Relaxed structures: R-3m Ba2PCl(10-14) on Fm-3m PbSe(110)

3 cells of Ba2PCl(10-14) on 5 of PbSe(110), with [3-2-1-1] along [1-11]; the film is strained by +4.9% and −0.4% in the plane and −0.5% along its normal. The learned potential PET-MAD placed the film on the substrate, for up to three pairs of terminations. DFT then relaxed up to 6 Å on each side of the interface, with the rest of the substrate held and the rest of the film rigid, and the same atoms of each slab alone.

The interface (42 Ba, 21 Cl, 21 P, 55 Pb and 55 Se atoms), relaxed in r2SCAN+rVV10:
194
Lattice="-8.6904 6.145 0 -4.3452 -12.2901 0 0 0 57.6" pbc="T T F"
Pb -4.343 -12.093 6.734
Se -4.348 -9.304 6.696
Pb -8.689 -5.948 6.734
Pb -4.343 -5.948 6.734
Se -8.694 -3.159 6.696
Se -4.348 -3.159 6.696
Pb -8.689 0.197 6.734
Pb -4.343 0.197 6.734
Se -8.694 2.986 6.696
Se -4.348 2.986 6.696
Pb -6.521 -9.207 8.639
Pb -10.866 -3.062 8.639
Pb -6.521 -3.062 8.639
Pb -2.175 -3.062 8.639
Pb -6.521 3.083 8.639
Se -10.861 -6.152 8.664
Se -6.516 -6.152 8.664
Se -10.861 -0.007 8.664
Se -6.516 -0.007 8.664
Se -2.171 -0.007 8.664
Pb -4.344 -12.264 11.047
Se -4.343 -9.25 11.048
Pb -8.689 -6.119 11.047
Pb -4.344 -6.119 11.047
Se -8.688 -3.105 11.048
Se -4.343 -3.105 11.048
Pb -8.689 0.026 11.047
Pb -4.344 0.026 11.047
Se -8.688 3.039 11.048
Se -4.343 3.039 11.048
Pb -6.518 -9.217 13.129
Se -10.863 -6.145 13.129
Se -6.518 -6.145 13.129
Se -2.173 -6.145 13.129
Pb -10.863 -3.072 13.129
Pb -6.518 -3.072 13.129
Pb -2.173 -3.072 13.129
Se -6.518 0 13.129
Se -2.173 0 13.129
Pb -6.518 3.072 13.129
Se -4.345 -9.217 15.302
Pb -8.69 -6.145 15.302
Pb -4.345 -6.145 15.302
Se -8.69 -3.072 15.302
Se -4.345 -3.072 15.302
Pb -8.69 0 15.302
Pb -4.345 0 15.302
Pb 0 0 15.302
Se -8.69 3.073 15.302
Se -4.345 3.073 15.302
Pb -6.518 -9.217 17.475
Se -10.863 -6.145 17.475
Se -6.518 -6.145 17.475
Se -2.173 -6.145 17.475
Pb -10.863 -3.072 17.475
Pb -6.518 -3.072 17.475
Pb -2.173 -3.072 17.475
Se -6.518 0 17.475
Se -2.173 0 17.475
Pb -6.518 3.072 17.475
Se -4.345 -9.217 19.647
Pb -8.69 -6.145 19.647
Pb -4.345 -6.145 19.647
Se -8.69 -3.072 19.647
Se -4.345 -3.072 19.647
Pb -8.69 0 19.647
Pb -4.345 0 19.647
Pb 0 0 19.647
Se -8.69 3.073 19.647
Se -4.345 3.073 19.647
Pb -6.518 -9.217 21.82
Se -10.863 -6.145 21.82
Se -6.518 -6.145 21.82
Se -2.173 -6.145 21.82
Pb -10.863 -3.072 21.82
Pb -6.518 -3.072 21.82
Pb -2.173 -3.072 21.82
Se -6.518 0 21.82
Se -2.173 0 21.82
Pb -6.518 3.072 21.82
Pb -12.949 -6.133 23.904
Pb -4.411 -0.066 23.893
Se -4.344 -9.204 24.029
Pb -8.589 -6.077 24.024
Se -4.387 -3.065 23.954
Pb -8.764 -0.056 23.99
Se -8.746 3.069 23.955
Se -4.425 3.102 24.004
Pb -4.316 -6.104 24.148
Se -8.777 -3.048 24.069
Pb -6.424 -9.087 25.952
Pb -6.607 3.128 25.991
Se -6.509 -6.115 26.1
Se -6.377 -0.066 26.101
Se -10.909 -6.136 26.226
Pb -2.278 -3.187 26.175
Se -2.188 0.053 26.167
Se -10.71 0 26.344
Pb -6.679 -3.127 26.467
Pb -10.565 -3.045 26.625
Pb -4.374 -12.056 27.999
Pb -4.349 -0.271 27.996
Se -4.564 -9.152 28.304
Se -4.395 -3.178 28.336
Pb -4.142 -6.195 28.445
Se -9.171 3.507 28.48
Se -8.544 -3.103 28.722
Se -5.508 2.544 28.74
Pb -7.723 -8 28.928
Pb -8.071 1.034 28.944
Ba -6.986 4.587 30.939
Ba -6.853 -4.895 31.011
Ba -2.502 -3.243 31.041
P -3.785 -6.172 31.22
Ba -9.499 -1.286 31.43
Ba -4.911 -9.223 31.52
P -8.005 -7.95 31.497
Cl -1.674 -0.114 31.548
Ba -4.904 1.028 31.584
P -8.141 1.64 31.576
Cl -10.653 -4.519 31.66
Cl -5.566 -2.115 31.752
Ba -3.72 -6.316 34.49
Cl -7.022 -5.116 34.518
Ba -8.045 -8.306 34.621
Cl -2.665 -3.167 34.601
P -9.35 -1.167 34.643
Ba -8.101 1.785 34.605
Cl -7.157 4.967 34.567
P -4.985 -9.223 34.689
P -4.927 1.061 34.693
Ba -10.571 -4.096 34.764
Ba -6.202 -1.943 34.777
Ba -1.813 0.068 34.76
Ba -4.809 -9.461 37.813
Ba -9.154 -1.268 37.813
Ba -4.809 0.78 37.813
Cl -8.208 -8.304 37.905
Cl -3.863 -6.255 37.905
P -10.378 -4.207 37.905
P -6.033 -2.158 37.905
P -1.688 -0.11 37.905
Cl -8.208 1.938 37.905
Ba -11.607 -7.146 37.995
Ba -7.262 -5.097 37.995
Ba -2.917 -3.049 37.995
Ba -10.213 -4.392 41.06
Ba -5.868 -2.344 41.06
Ba -1.522 -0.296 41.06
Cl -4.921 -9.38 41.151
Ba -8.321 -8.222 41.242
Ba -3.975 -6.174 41.242
P -7.092 -5.283 41.152
P -2.747 -3.234 41.152
Cl -9.267 -1.186 41.151
Cl -4.921 0.862 41.151
Ba -8.321 2.02 41.242
P -7.092 4.959 41.152
Ba -6.926 -5.468 44.307
Ba -2.581 -3.42 44.307
Ba -6.926 4.773 44.307
P -8.15 -8.407 44.398
P -3.805 -6.359 44.398
Cl -10.325 -4.311 44.398
Cl -5.98 -2.263 44.398
Cl -1.635 -0.214 44.398
P -8.15 1.835 44.398
Ba -5.034 -9.298 44.489
Ba -9.38 -1.105 44.489
Ba -5.034 0.944 44.489
Ba -8.011 -8.581 47.563
Ba -3.665 -6.533 47.563
Ba -8.011 1.66 47.563
P -4.9 -9.467 47.654
Cl -7.083 -5.365 47.682
Ba -10.492 -4.2 47.72
Cl -2.738 -3.316 47.682
Ba -6.147 -2.151 47.72
P -9.246 -1.273 47.654
Ba -1.802 -0.103 47.72
P -4.9 0.775 47.654
Cl -7.083 4.877 47.682
Ba -4.768 -9.628 50.764
Cl -8.191 -8.399 50.824
Cl -3.846 -6.351 50.824
P -10.341 -4.404 50.812
P -5.996 -2.356 50.812
Ba -9.113 -1.434 50.764
P -1.651 -0.307 50.812
Ba -4.768 0.614 50.764
Cl -8.191 1.843 50.824
Ba -7.327 -5.169 50.885
Ba -2.982 -3.12 50.885
Ba -7.327 5.073 50.885

The strained slab of R-3m Ba2PCl(10-14) alone (42 Ba, 21 Cl and 21 P atoms), relaxed in r2SCAN+rVV10:
84
Lattice="-8.6904 6.145 0 -4.3452 -12.2901 0 0 0 33.6" pbc="T T F"
Ba -11.24 -7.397 7.079
Ba -6.892 -5.35 7.079
Cl -10.388 -4.187 7.138
Ba -2.559 -3.296 7.082
Cl -5.992 -2.145 7.141
Cl -1.688 -0.089 7.141
Ba -5.1 -9.102 7.19
P -8.22 -8.169 7.158
P -3.876 -6.123 7.159
Ba -9.455 -0.9 7.187
Ba -5.103 1.144 7.189
P -8.225 2.073 7.159
P -4.96 -9.273 10.315
Ba -8.073 -8.381 10.257
Cl -11.444 -7.22 10.284
Ba -3.728 -6.334 10.259
Cl -7.101 -5.171 10.282
Cl -2.76 -3.123 10.286
P -9.305 -1.08 10.312
P -4.961 0.97 10.314
Ba -8.074 1.861 10.258
Ba -10.543 -4.012 10.391
Ba -6.197 -1.962 10.391
Ba -1.854 0.085 10.392
Ba -4.838 -9.433 13.47
Ba -9.183 -1.239 13.47
Ba -4.838 0.809 13.47
Cl -8.237 -8.275 13.561
Cl -3.892 -6.227 13.561
P -10.407 -4.178 13.562
P -6.062 -2.13 13.562
P -1.717 -0.081 13.562
Cl -8.237 1.966 13.561
Ba -11.636 -7.117 13.652
Ba -7.291 -5.069 13.652
Ba -2.946 -3.021 13.652
Ba -10.242 -4.364 16.717
Ba -5.897 -2.316 16.717
Ba -1.552 -0.267 16.717
Cl -4.951 -9.351 16.808
P -7.121 -5.254 16.808
P -2.776 -3.206 16.808
Cl -9.296 -1.158 16.808
Cl -4.951 0.89 16.808
P -7.121 4.987 16.808
Ba -8.35 -8.194 16.899
Ba -4.005 -6.145 16.899
Ba -8.35 2.048 16.899
Ba -6.956 -5.44 19.964
Ba -2.61 -3.392 19.964
Ba -6.956 4.802 19.964
Ba -5.064 -9.27 20.145
P -8.18 -8.379 20.055
P -3.834 -6.33 20.055
Cl -10.355 -4.283 20.055
Cl -6.009 -2.234 20.055
Ba -9.409 -1.076 20.145
Cl -1.664 -0.186 20.055
Ba -5.064 0.972 20.145
P -8.18 1.863 20.055
Ba -8.04 -8.553 23.22
Ba -3.695 -6.505 23.22
Ba -8.04 1.689 23.22
P -4.93 -9.438 23.311
Cl -7.113 -5.336 23.338
Cl -2.767 -3.288 23.338
P -9.275 -1.245 23.311
P -4.93 0.803 23.311
Cl -7.113 4.905 23.338
Ba -10.521 -4.171 23.376
Ba -6.176 -2.123 23.376
Ba -1.831 -0.075 23.376
Ba -4.797 -9.599 26.421
Ba -9.142 -1.406 26.421
Ba -4.797 0.642 26.421
Cl -8.22 -8.371 26.481
Cl -3.875 -6.322 26.481
Ba -7.356 -5.14 26.541
P -10.37 -4.376 26.468
Ba -3.011 -3.092 26.541
P -6.025 -2.327 26.468
P -1.68 -0.279 26.468
Cl -8.22 1.871 26.481
Ba -7.356 5.101 26.541
